Relaxed structures: amorphous Si66B34 oxynitride with 60% N

A learned potential made each cell by melting and quenching, and DFT then relaxed it at 0 K.

A cell of the glass, with its volume free (B14N36O23Si28), relaxed in r2SCAN+rVV10:
101
Lattice="10.8046 0 0 0 10.8046 0 0 0 10.8046" pbc="T T T"
N 2.292 0.34 0.15
N 3.875 6.531 0.106
Si 9.956 10.585 0.06
N 8.661 5.569 0.44
B 2.718 7.359 0.416
Si 5.654 0.833 0.453
Si 0.117 7.884 0.539
Si 3.384 1.587 0.554
B 4.607 5.384 0.724
N 0.288 9.577 0.808
O 9.81 1.044 1.002
Si 8.586 2.079 0.962
N 7.027 1.468 1.114
O 2.491 2.785 1.16
N 2.575 8.504 1.522
Si 1.815 10.166 1.51
N 4.458 0.876 1.687
B 8.294 5.332 1.842
O 4.349 4.73 1.881
O 10.389 7.242 1.945
O 7.023 5.603 2.292
B 7.129 1.89 2.545
O 0.314 2.867 2.517
Si 1.852 2.44 2.632
N 8.464 2.402 2.653
N 9.279 4.881 2.81
N 1.856 0.614 2.91
B 4.792 1.22 3.038
O 2.43 6.162 2.983
Si 2.365 7.786 3.053
Si 9.749 3.295 3.218
Si 3.596 5.03 3.265
N 6.081 1.768 3.472
Si 10.251 7.751 3.491
O 8.958 8.761 3.489
N 2.749 3.583 3.714
O 0.954 8.334 3.745
Si 6.565 5.87 3.831
N 6.498 7.578 4.036
N 3.576 8.247 4.115
N 4.879 5.696 4.248
O 6.655 10.205 4.19
N 4.158 0.814 4.29
Si 7.541 8.875 4.329
Si 9.225 5.17 4.514
Si 2.483 0.691 4.617
O 9.984 6.615 4.662
Si 4.936 7.396 4.679
Si 5.822 0.706 4.837
N 9.964 3.613 4.917
O 7.641 5.262 4.911
B 2.23 3.488 5.054
N 1.622 2.171 5.316
Si 3.145 8.713 5.674
N 2.37 10.232 5.719
O 8.051 8.826 5.842
O 2.17 4.612 5.929
Si 0.1 2.633 6.058
N 4.67 8.01 6.283
N 6.145 0.879 6.433
O 10.254 1.268 6.711
N 1.957 8.231 6.829
B 1.975 9.719 7.043
B 1.37 4.793 7.086
N 0.449 3.734 7.355
Si 8.246 8.718 7.393
B 4.738 7.296 7.507
B 2.2 7.092 7.624
O 9.576 9.642 7.64
Si 6.904 0.319 7.693
O 8.048 7.166 7.841
O 8.943 3.614 7.899
N 1.268 6.026 7.913
Si 9.73 0.428 8
O 3.496 6.883 8.132
N 2.216 10.33 8.238
B 10.207 4.025 8.274
N 7.003 9.536 8.302
N 5.68 6.712 8.401
N 8.187 1.113 8.482
O 6.468 3.087 8.733
O 4.028 4.342 8.685
B 7.004 7.066 8.783
Si 8.026 2.769 8.929
N 10.664 0.442 9.424
Si 4.51 5.828 9.399
Si 0.403 6.26 9.433
Si 1.499 0.073 9.51
N 10.344 4.771 9.504
Si 5.123 3.447 9.59
N 9.917 7.347 10.04
Si 7.17 9.26 10.022
N 4.638 1.912 10.223
N 7.342 7.542 10.157
N 8.707 3.167 10.473
B 9.29 4.531 10.472
N 5.472 4.818 10.543
B 8.618 6.855 10.514
N 1.459 7.099 10.579
O 8.54 9.866 10.648
O 5.936 10.146 10.629

A cell of the glass, with its volume free (B14N34O24Si27), relaxed in r2SCAN+rVV10:
99
Lattice="10.154 0 0 0 10.154 0 0 0 10.154" pbc="T T T"
Si 8.2 9.132 0
O 4.855 3.458 0.084
B 4.612 7.096 0.121
O 2.051 9.83 0.263
N 5.536 6.049 0.494
N 5.474 0.887 0.622
B 9.596 6.991 0.574
N 3.204 7.25 0.625
B 1.872 0.956 0.767
Si 3.337 3.439 0.773
N 8.346 0.45 0.946
N 3.108 1.706 0.949
N 8.288 6.428 0.891
O 6.955 8.672 1.016
N 0.606 6.346 1.148
B 4.173 0.709 1.207
O 0.694 1.512 1.157
Si 6.731 0.061 1.538
Si 2.53 8.746 1.452
N 8.371 2.984 1.64
Si 9.364 1.519 1.782
Si 5.268 5.289 1.998
N 3.786 4.381 2.105
N 3.954 9.629 2.066
B 7.161 3.474 2.308
O 6.072 2.634 2.48
N 6.856 4.843 2.533
N 1.207 8.861 2.492
B 0.645 6.005 2.554
Si 8 6.165 2.571
B 3.273 5.56 2.753
O 4.434 6.333 2.993
N 6.449 0.093 3.222
N 1.935 5.813 3.238
O 9.57 1.432 3.383
N 9.537 5.988 3.374
O 7.153 7.305 3.402
Si 4.817 9.641 3.56
Si 6.096 1.687 3.799
N 2.103 2.308 3.829
B 3.264 1.782 4.047
Si 0.93 8.957 4.075
N 4.478 1.171 4.22
Si 0.627 1.851 4.406
B 1.982 5.781 4.672
N 4.827 8.282 4.653
N 7.098 2.688 4.764
B 9.672 5.916 4.835
Si 6.261 7.268 4.753
O 2.115 8.163 4.837
O 9.7 8.646 4.938
O 0.844 0.342 5.097
O 6.223 5.663 5.173
N 0.784 5.546 5.397
N 10.03 2.923 5.533
N 3.269 5.878 5.464
Si 3.453 7.62 5.542
Si 6.366 4.1 5.619
O 8.685 6.067 5.804
Si 8.411 2.451 5.931
O 4.789 3.847 5.917
B 3.574 4.534 5.98
O 6.951 7.919 6.093
Si 0.845 4.154 6.346
Si 9.912 9.649 6.303
N 2.514 3.665 6.498
O 6.141 0.671 6.617
N 3.051 0.654 6.725
N 8.711 0.825 6.674
N 7.502 3.674 6.882
Si 8.081 7.102 6.912
O 3.302 8.401 6.965
B 2.445 9.523 7.068
Si 4.657 0.678 7.272
O 9.234 8.209 7.309
Si 2.865 2.253 7.454
N 1.055 9.389 7.452
Si 7.377 0.62 7.72
O 0.281 4.356 7.841
N 4.464 2.163 8.105
B 7.244 3.53 8.25
O 7.487 6.569 8.322
Si 0.465 8.077 8.445
O 1.661 2.188 8.531
O 4.781 9.793 8.472
N 1.383 6.756 8.654
N 7.187 9.44 8.75
N 7.128 2.107 8.862
B 5.773 8.984 8.872
Si 0.925 3.539 9.089
O 5.315 7.813 9.32
N 7.34 4.339 9.425
Si 5.399 2.115 9.534
O 9.691 2.894 9.618
Si 7.11 5.988 9.837
N 9.582 8.196 9.878
Si 8.2 3.062 10.121
N 2.106 4.355 10.057
Si 1.9 6.203 10.121

A cell of the glass, with its volume free (B14N34O22Si26), relaxed in r2SCAN+rVV10:
96
Lattice="10.5286 0 0 0 10.5286 0 0 0 10.5286" pbc="T T T"
N 0.324 4.751 0.255
Si 2.113 4.78 0.293
O 8.625 6.282 0.496
O 4.578 7.154 0.478
N 8.528 9.694 0.453
Si 9.788 0.405 0.556
O 8.109 3.78 0.58
Si 7.371 5.224 0.571
N 2.992 3.466 0.727
B 4.933 10.433 1.226
N 6.282 0.136 1.736
N 9.185 1.578 1.678
B 0.344 4.688 1.735
O 0.212 7.218 1.702
Si 7.619 9.63 1.878
Si 8.659 3.106 1.95
O 6.572 5.295 1.961
N 0.113 10.188 1.988
N 1.738 5.338 2.123
O 3.973 0.18 2.195
B 1.466 6.793 2.206
Si 2.927 3.805 2.33
Si 0.386 8.646 2.57
N 10.051 3.973 2.689
O 7.584 8.18 2.656
N 2.01 8.025 2.778
Si 9.706 0.668 3.027
N 7.18 2.858 2.971
Si 6.764 1.151 3.092
Si 6.097 4.232 3.105
N 4.367 4.187 3.155
O 1.985 2.959 3.365
N 8.143 10.509 3.419
B 4.59 0.047 3.456
O 5.406 1.061 3.996
Si 0.482 3.108 3.975
Si 3.113 8.282 4.04
O 3.807 6.798 4.059
N 10.013 8.547 4.062
O 10.332 1.631 4.165
Si 8.197 8.503 4.179
N 4.485 9.347 4.156
Si 4.344 5.358 4.406
N 6.043 5.166 4.616
O 1.009 6.436 5.143
N 8.157 7.014 5.26
Si 0.543 8.028 5.334
B 5.337 8.898 5.273
N 6.786 8.9 5.346
N 2.11 8.808 5.36
N 0.686 3.757 5.54
Si 7.197 5.712 5.712
N 3.384 4.86 5.795
Si 1.605 5.161 5.921
B 7.242 7.779 6.086
N 4.598 8.209 6.349
B 4.255 4.09 6.517
N 7.714 4.411 6.632
O 10.229 8.27 6.671
N 8.907 0.176 6.823
B 6.774 3.344 6.797
Si 2.989 8.732 6.853
B 8.018 1.067 7.035
N 5.293 3.431 6.988
N 6.99 1.981 7.122
N 6.563 6.915 7.143
Si 0.543 3.46 7.276
B 5.175 7.473 7.399
N 1.266 5.022 7.583
O 2.247 7.476 7.568
Si 9.904 9.595 7.582
B 5.6 1.995 7.702
B 8.726 4.552 7.701
O 1.359 2.206 7.82
O 0.88 10.145 7.848
O 9.568 3.486 7.857
O 3.439 9.856 7.878
Si 1.639 6.38 8.546
N 4.927 1.358 8.609
N 8.762 5.695 8.554
N 4.661 7.379 8.734
Si 7.26 6.586 8.792
O 9.059 8.872 8.762
Si 1.103 0.925 8.856
Si 3.894 0.243 9.161
O 0.363 6.962 9.368
O 2.456 0.723 9.731
N 10.257 1.053 9.705
O 6.481 5.465 9.75
N 2.78 5.917 9.741
N 7.034 8.09 9.688
B 3.985 6.677 9.828
B 8.213 8.948 9.82
Si 9.833 5.884 9.974
Si 5.356 8.305 10.047
N 4.693 9.825 10.44

A cell of the glass, with its volume free (B14N34O24Si27), relaxed in r2SCAN+rVV10:
99
Lattice="10.5159 0 0 0 10.5159 0 0 0 10.5159" pbc="T T T"
N 1.033 3.996 0.038
B 8.753 1.199 0.388
O 2.043 1.237 0.529
N 9.22 8.358 0.508
N 1.057 9.197 0.481
O 9.023 4.175 0.664
Si 0.998 2.431 0.752
Si 1.115 5.538 0.781
N 7.691 2.036 0.934
B 7.955 3.438 1.068
Si 5.976 2.576 1.263
B 6.626 5.415 1.444
Si 10.135 9.477 1.415
N 6.778 4.064 1.523
N 5.351 6.194 1.546
N 9.422 0.486 1.555
N 7.737 6.346 1.744
N 2.359 5.696 1.925
N 10.374 5.931 2.071
O 6.335 8.748 2.277
O 0.827 2.63 2.365
Si 3.957 5.97 2.48
B 8.987 6.357 2.462
Si 6.42 7.174 2.467
O 5.565 2.211 2.796
B 6.103 9.926 2.908
O 9.933 9.357 3.147
Si 8.825 0.374 3.166
Si 1.146 5.857 3.208
O 3.696 7.44 3.243
N 4.729 10.328 3.228
O 7.245 0.097 3.265
O 3.137 2.155 3.56
Si 1.689 2.831 3.745
Si 4.582 1.44 3.789
N 4.374 5.004 3.903
N 8.872 7.002 3.861
N 6.41 6.521 4.074
N 1.121 7.374 4.097
N 1.635 4.521 4.22
Si 10.1 8.106 4.324
B 4.421 9.512 4.381
B 5.467 5.604 4.639
Si 2.745 7.695 4.565
N 9.152 1.006 4.714
B 7.664 6.845 4.721
O 3.156 9.225 4.891
O 1.052 1.999 4.974
Si 3.109 4.829 5.08
O 5.559 9.193 5.122
N 4.966 1.316 5.515
Si 10.137 2.074 5.702
N 3.11 6.495 5.747
N 9.838 8.934 5.832
O 3.298 3.516 6.033
O 9.875 3.664 6.009
N 5.479 5.435 6.148
O 7.644 7.006 6.067
Si 8.924 10.474 6.141
Si 5.773 10.387 6.253
O 9.96 6.309 6.512
Si 4.231 2.346 6.723
B 6.679 6.433 6.929
N 7.396 10.438 6.858
Si 4.303 6.54 6.994
N 9.84 1.136 7.102
Si 10.249 4.829 7.093
Si 10.253 7.818 7.102
B 5.953 4.449 7.181
N 5.646 7.404 7.531
O 1.333 7.65 7.535
N 5.359 3.252 7.628
O 1.283 4.922 7.609
N 4.866 9.767 7.595
N 7.051 5.188 7.73
O 3.506 1.308 7.779
B 5.754 8.677 8.154
B 3.921 0.056 8.277
O 3.428 6.188 8.346
Si 1.814 6.293 8.35
B 7.215 0.057 8.522
B 7.931 4.395 8.479
N 9.39 4.524 8.528
N 9.649 8.245 8.622
Si 10.045 0.906 8.772
O 6.322 1.047 8.791
O 0.955 0.165 8.864
N 6.834 9.119 9.002
Si 5.939 2.57 9.138
O 7.454 3.303 9.133
O 3.357 10.052 9.448
N 8.613 0.196 9.483
Si 8.388 8.936 9.594
Si 9.943 3.777 9.93
N 1.059 6.563 9.91
Si 0.129 7.989 10.038
Si 1.952 10.408 10.131
N 10.065 2.039 10.152
N 4.978 2.598 10.481

A cell of the glass, with its volume free (B14N36O23Si28), relaxed in r2SCAN+rVV10:
101
Lattice="10.5875 0 0 0 10.5875 0 0 0 10.5875" pbc="T T T"
Si 5.445 1.976 0.107
O 3.574 9.615 0.168
N 9.568 2.553 0.255
O 1.625 3.031 0.274
N 3.787 4.667 0.329
Si 4.562 8.327 0.29
O 3.587 7.042 0.424
N 7 2.529 0.636
B 10.111 6.093 0.647
Si 3.041 3.319 1.048
O 4.164 2.144 1.114
Si 0.229 3.385 1.082
B 3.798 5.875 1.117
O 10.488 0.235 1.23
O 10.553 4.975 1.32
O 10.048 7.31 1.291
Si 7.301 7.614 1.583
N 5.611 8.053 1.712
O 7.752 6.03 1.972
Si 7.189 2.196 2.332
B 9.768 8.231 2.289
N 8.364 8.796 2.31
N 6.204 0.761 2.565
N 0.463 2.536 2.592
N 2.58 3.657 2.625
N 4.039 5.914 2.584
Si 10.207 1.085 2.684
N 8.547 1.18 2.71
Si 7.648 10.293 2.944
Si 5.01 7.229 3.146
O 0.136 8.566 3.21
B 1.715 2.708 3.29
N 6.95 3.651 3.331
Si 7.351 5.332 3.403
Si 3.066 4.908 3.611
N 6.389 6.685 3.987
O 1.72 5.699 4.102
Si 5.773 0.589 4.189
O 10.526 0.553 4.209
O 4.088 8.067 4.16
B 0.986 8.62 4.289
O 4.274 0.121 4.351
N 2.183 2.021 4.503
N 1.965 9.688 4.499
N 7.017 10.071 4.552
N 8.238 5.654 4.909
B 7.494 6.932 4.938
Si 3.581 9.373 4.909
Si 1.362 0.61 5.022
N 3.565 4.068 4.996
O 6.041 1.89 5.07
Si 6.816 3.276 5.061
B 3.188 2.679 5.324
B 1.355 6.257 5.278
N 0.986 7.643 5.338
N 8.007 8.068 5.597
N 8.35 3.361 5.704
B 7.579 9.437 5.69
O 0.091 3.19 5.867
O 5.969 4.262 6.04
B 8.676 4.772 5.967
B 9.41 2.601 6.214
Si 4.4 4.06 6.45
N 3.92 2.38 6.613
N 3.939 9.454 6.604
N 1.353 5.761 6.681
N 1.441 0.563 6.774
N 5.117 6.937 6.906
Si 0.441 4.319 7.047
Si 1.004 7.522 7.055
N 7.94 9.843 7.098
N 9.376 1.603 7.226
Si 8.546 8.238 7.221
N 9.425 4.986 7.274
Si 4.769 8.338 7.603
Si 2.608 10.107 7.555
O 6.371 1.263 7.708
Si 0.457 1.581 7.811
N 3.992 4.895 7.836
N 10.081 7.698 7.757
B 5.01 5.947 7.895
O 1.948 8.604 7.909
Si 7.946 0.769 7.957
Si 4.737 1.663 7.951
O 0.951 3.156 8.121
N 7.783 7.05 8.154
Si 9.284 6.277 8.398
N 3.645 0.4 8.658
O 0.532 0.738 9.226
N 5.727 5.697 9.196
N 4.955 2.794 9.264
Si 6.597 7.132 9.314
N 5.327 8.374 9.259
Si 4.576 4.449 9.396
N 8.383 0.875 9.666
O 9.82 5.923 9.888
B 4.164 10.539 9.917
O 5.42 0.411 10.296
Si 10.006 0.922 10.385
B 8.205 2.122 10.518
O 7.498 7.561 10.585

A cell of the glass, with its volume free (B14N36O23Si28), relaxed in r2SCAN+rVV10:
101
Lattice="10.565 0 0 0 10.565 0 0 0 10.565" pbc="T T T"
O 0.635 1.527 0.006
B 9.026 7.931 0.005
Si 3.398 0.561 0.166
O 8.836 4.408 0.226
N 8.21 6.753 0.349
N 1.748 6.933 0.321
Si 5.784 9.669 0.611
B 9.078 5.633 0.739
N 4.424 1.834 0.854
N 10.067 8.447 0.932
Si 8.669 1.713 1.228
B 0.691 2.276 1.168
Si 3.471 3.287 1.154
Si 0.608 7.166 1.511
O 8.744 0.119 1.621
O 5.925 8.334 1.638
N 2.582 10.473 1.587
N 10.18 5.689 1.696
Si 7.098 6.976 1.66
N 1.977 2.586 1.799
O 7.375 2.439 1.937
N 10.054 2.633 1.861
N 6.09 5.732 1.904
N 5.698 0.073 2.039
B 4.865 1.228 2.065
Si 9.202 9.217 2.23
N 4.083 4.258 2.427
Si 2.44 1.205 2.743
Si 10.102 4.231 2.658
B 5.004 5.44 2.656
N 8.161 7.874 2.67
Si 2.343 9.294 2.891
N 1.286 7.878 3
Si 5.432 9.292 3.07
N 4.105 1.593 3.306
Si 7.567 3.041 3.438
O 8.626 4.248 3.423
N 3.896 8.729 3.505
Si 4.397 3.192 3.71
N 1.703 0.121 3.84
O 0.657 4.344 3.82
O 6.116 3.66 4.008
N 9.271 9.603 3.978
N 4.809 6.036 4.117
Si 8.047 8.406 4.242
B 1.239 7.259 4.359
N 6.444 9.135 4.371
N 7.855 1.729 4.458
Si 3.969 7.444 4.707
Si 9.014 0.502 4.825
B 0.377 5.055 4.989
N 0.158 6.544 4.995
B 0.959 0.289 5.06
O 10.457 1.166 5.074
O 2.415 7.294 5.134
Si 5.364 4.868 5.228
N 4.146 3.626 5.345
B 6.253 8.115 5.367
N 7.499 7.375 5.461
O 5.479 1.188 5.912
Si 7.087 1.373 5.962
N 5.024 7.799 6.056
O 8.129 0.122 6.215
O 2.927 1.433 6.263
N 0.226 4.568 6.269
N 1.346 10.17 6.275
Si 4.306 2.254 6.373
N 6.32 5.048 6.608
B 2.601 0.163 6.662
Si 10.427 6.451 6.773
Si 7.455 6.41 6.854
O 7.277 2.548 7.043
O 10.208 8.166 7.067
O 8.905 5.969 7.297
O 3.461 10.04 7.446
B 5.304 7.746 7.483
Si 0.514 9.421 7.595
Si 6.303 3.668 7.719
Si 0.648 4.197 7.813
N 4.726 2.951 7.918
N 6.693 7.484 7.947
O 2.084 3.461 8.022
B 3.124 8.878 8.105
N 0.81 5.953 8.246
O 10.418 0.144 8.453
N 4.32 8.102 8.457
N 1.79 8.58 8.487
N 10.054 3.161 8.625
Si 3.303 2.945 8.927
O 7.158 4.068 9.01
B 7.322 8.265 8.99
Si 10.136 1.518 9.305
Si 1.48 7.068 9.308
O 2.919 1.404 9.399
O 8.669 8.463 9.363
B 4.959 8.953 9.39
Si 8.587 3.456 9.525
N 6.389 9.066 9.71
N 8.579 1.804 10.088
O 3.353 3.93 10.235
N 4.313 9.804 10.32
